Relaxed structures from a DFT study of gaseous IrCp(CNMe); name: (cyclopentadienyl)(methyl isocyanide)iridium

They can include metastable forms and fragments. An ion may have rearranged or come apart. Learned potentials proposed many of the starting structures.

The neutral form of IrCp(CNMe) (7 C, 8 H, 1 Ir and 1 N atoms, triplet), relaxed in ωB97X-D3(BJ):
17
pbc="F F F"
Ir 0.062 -0.623 0.65
C 2.04 -1.349 1.379
C 1.992 0.071 1.568
C 1.883 0.687 0.284
C 1.867 -0.349 -0.704
C 1.966 -1.605 -0.03
H 2.162 -2.097 2.161
H 2.042 0.592 2.523
H 1.83 1.758 0.092
H 1.8 -0.207 -1.782
H 1.994 -2.584 -0.506
C -1.543 0.103 -0.085
N -2.497 0.579 -0.568
C -3.665 1.143 -1.132
H -4.028 1.969 -0.502
H -3.45 1.533 -2.139
H -4.455 0.38 -1.207

The cation of IrCp(CNMe) (7 C, 8 H, 1 Ir and 1 N atoms, charge +1, doublet), relaxed in ωB97X-D3(BJ):
17
pbc="F F F"
Ir 0.107 -0.681 0.729
C 2.137 -1.332 1.362
C 2.032 0.079 1.576
C 1.684 0.675 0.326
C 1.655 -0.389 -0.683
C 1.989 -1.616 -0.033
H 2.338 -2.073 2.137
H 2.131 0.596 2.53
H 1.533 1.737 0.136
H 1.481 -0.251 -1.75
H 2.05 -2.598 -0.502
C -1.5 0.114 -0.085
N -2.429 0.592 -0.577
C -3.585 1.177 -1.178
H -3.965 1.974 -0.524
H -3.307 1.594 -2.155
H -4.352 0.401 -1.308

The anion of IrCp(CNMe) (7 C, 8 H, 1 Ir and 1 N atoms, charge -1, doublet), relaxed in ωB97X-D3(BJ):
17
pbc="F F F"
Ir -0.256 -0.395 0.335
C 1.879 -1.101 0.358
C 1.228 -1.76 1.451
C 0.787 -0.747 2.359
C 1.192 0.532 1.861
C 1.86 0.314 0.612
H 2.341 -1.589 -0.5
H 1.095 -2.834 1.571
H 0.235 -0.921 3.283
H 1.031 1.493 2.348
H 2.307 1.083 -0.018
C -1.288 -0.182 -1.132
N -2.027 -0.047 -2.126
C -2.494 1.273 -2.512
H -2.104 2.072 -1.853
H -2.189 1.497 -3.551
H -3.598 1.312 -2.486
